Relaxed point defects in HfTiC (C2/m)

Each is one defect in a periodic cell, named by the atoms that it adds and removes. Nearby atoms may have rearranged, and its site needn't be the most stable one. Unless it was free, the lattice is the bulk crystal's, which may come from another functional.

Pb in place of one Hf atom (C18Hf17PbTi18), relaxed in r2SCAN:
54
Lattice="-9.5356 0 -5.5402 3.6307 -4.7598 11.0082 7.2614 0 22.0164" pbc="T T T"
C -5.124 -1.584 -0.015
Hf -4.15 -1.589 1.984
Ti -4.693 -3.185 4.703
Ti 0.469 -1.602 4.724
C -0.744 -3.165 5.496
Ti -1.971 -1.566 6.245
Pb -4.568 -4.757 7.48
Hf 0.229 -3.174 7.491
Hf -4.94 -1.593 7.483
C -1.176 -4.757 8.236
C -1.119 -1.58 8.243
Hf -2.482 -3.14 9.021
Hf 2.65 -1.58 9.014
Ti -0.269 -4.757 10.226
Ti -0.269 -1.562 10.24
C -1.494 -3.17 10.993
C 3.63 -1.61 11.023
Ti -2.746 -1.595 11.735
Ti -2.728 -4.757 11.755
Ti 2.409 -3.2 11.784
Hf -0.519 -3.165 12.992
C -1.878 -4.757 13.743
C -1.893 -1.583 13.726
C 3.151 -3.127 13.761
Hf 1.908 -4.758 14.487
Hf 1.854 -1.535 14.541
Ti -1.034 -4.757 15.738
Ti 4.099 -3.152 15.733
Ti -1.062 -1.569 15.711
C 2.895 -4.757 16.475
C 2.887 -1.59 16.505
Ti 1.659 -3.189 17.254
Hf 3.873 -4.757 18.491
Hf -1.309 -3.162 18.491
Hf 3.86 -1.581 18.5
C 2.512 -3.175 19.252
Hf 1.128 -4.757 19.985
Hf 6.28 -3.175 20.022
Hf 1.149 -1.614 20.03
Ti 3.362 -3.192 21.248
C 2.105 -4.757 21.985
C 7.261 -3.145 22.031
Ti 0.885 -3.159 22.744
Ti 6.029 -4.757 22.768
Ti 6.041 -1.554 22.792
Hf 3.1 -4.757 23.969
C 1.738 -3.172 24.734
C 6.886 -4.757 24.769
C 6.783 -1.628 24.769
Hf 5.485 -3.22 25.549
Ti 7.748 -4.757 26.76
Ti 5.301 -4.757 28.241
Hf 9.88 -4.757 30.947
C 10.772 -4.757 32.945

Pb in place of one Ti atom (C18Hf18PbTi17), relaxed in r2SCAN:
54
Lattice="-9.5356 0 -5.5402 3.6307 -4.7598 11.0082 7.2614 0 22.0164" pbc="T T T"
Hf -8.614 0 -3.503
C -4.499 0 -2.551
Ti -3.852 0 -0.614
C -5.143 -1.588 -0.002
Ti -6.384 0 0.759
Hf -4.169 -1.6 1.992
C -5.522 0 2.737
Hf -1.769 0 3.5
Ti -4.706 -3.136 4.678
Ti 0.526 -1.528 4.692
Ti -4.68 0 4.721
C -0.61 -3.103 5.466
C -0.736 0 5.481
Ti -1.957 -1.563 6.225
Hf 0.246 -3.169 7.473
Hf -4.935 -1.569 7.464
Hf 0.237 0 7.494
C -1.133 -1.611 8.222
Hf -2.442 -3.218 9.006
Hf 2.625 -1.573 9.007
Hf -2.501 0 8.97
Ti -0.278 -1.572 10.245
C -1.512 -3.171 11.007
C 3.613 -1.58 11.008
C -1.535 0 10.976
Ti 2.385 -3.173 11.743
Ti -2.76 -1.595 11.729
Ti 2.378 0 11.762
Hf -0.538 -3.159 13
Hf -0.548 0 12.96
C 3.227 -3.167 13.74
C -1.919 -1.58 13.722
C 3.225 0 13.768
Hf 1.893 -1.611 14.515
Ti 4.156 -3.231 15.7
Ti -1.076 -1.624 15.686
Ti 4.095 0 15.752
C 3.021 -1.657 16.474
C -2.254 0 16.464
Pb 1.129 0 17.084
Ti 1.673 -3.197 17.233
Hf -1.305 -3.191 18.472
Hf 3.877 -1.59 18.481
C 2.497 -3.148 19.231
Hf 6.256 -3.187 20.015
Hf 1.189 -1.542 20.014
Hf 6.264 0 20.02
Ti 3.353 -3.188 21.254
C 7.243 -3.18 22.016
Ti 0.871 -3.165 22.737
Ti 6.016 -1.587 22.751
C 1.712 -3.18 24.73
C 6.858 -1.593 24.748
Hf 5.524 -3.148 25.523

Pb in place of one C atom (C17Hf18PbTi18), relaxed in r2SCAN:
54
Lattice="-9.5356 0 -5.5402 3.6307 -4.7598 11.0082 7.2614 0 22.0164" pbc="T T T"
Hf -4.169 -1.56 1.909
C -5.513 -3.133 2.66
C -0.414 -1.595 2.811
Ti -4.452 -2.678 4.54
Ti 0.462 -1.624 4.81
C -0.787 -3.197 5.525
Ti -2.004 -1.569 6.264
Hf 0.211 -3.17 7.488
Hf -4.909 -1.6 7.477
Hf -4.836 -4.757 8.014
C -1.165 -4.757 8.23
C -1.128 -1.573 8.244
Hf -2.481 -3.135 8.993
Hf 2.613 -1.575 8.968
Ti -0.259 -4.757 10.196
Ti -0.264 -1.57 10.226
C -1.513 -3.18 10.946
C 3.584 -1.532 11.004
Ti -2.775 -4.757 11.685
Ti -2.746 -1.588 11.7
Ti 2.276 -2.959 11.864
Hf -0.538 -3.194 12.917
C -1.939 -4.757 13.655
C -1.883 -1.621 13.669
C 3.217 -3.159 13.819
Hf 1.902 -1.572 14.521
Hf 1.823 -4.757 14.559
Ti -0.822 -2.076 15.548
Ti -1.051 -4.757 15.672
Ti 4.093 -3.131 15.819
C 2.857 -4.757 16.543
C 2.843 -1.558 16.533
Ti 1.627 -3.186 17.272
Hf 3.863 -4.757 18.517
Hf -1.278 -3.154 18.485
Hf 3.841 -1.585 18.496
C 2.502 -3.181 19.252
Hf 1.125 -4.757 20.002
Hf 6.243 -3.18 19.976
Hf 1.15 -1.619 20.002
Ti 3.367 -3.185 21.234
C 2.141 -4.757 21.984
C 7.215 -3.223 22.013
C 2.118 -1.575 21.954
Ti 0.885 -3.167 22.708
Ti 6.004 -4.757 22.797
Ti 5.907 -1.796 22.872
Hf 3.119 -4.757 23.997
C 6.919 -4.757 24.79
Hf 5.533 -3.182 25.529
Ti 7.736 -4.757 26.784
Pb 1.761 -4.757 27.498
Ti 5.208 -4.757 28.28
Hf 9.837 -4.757 30.744
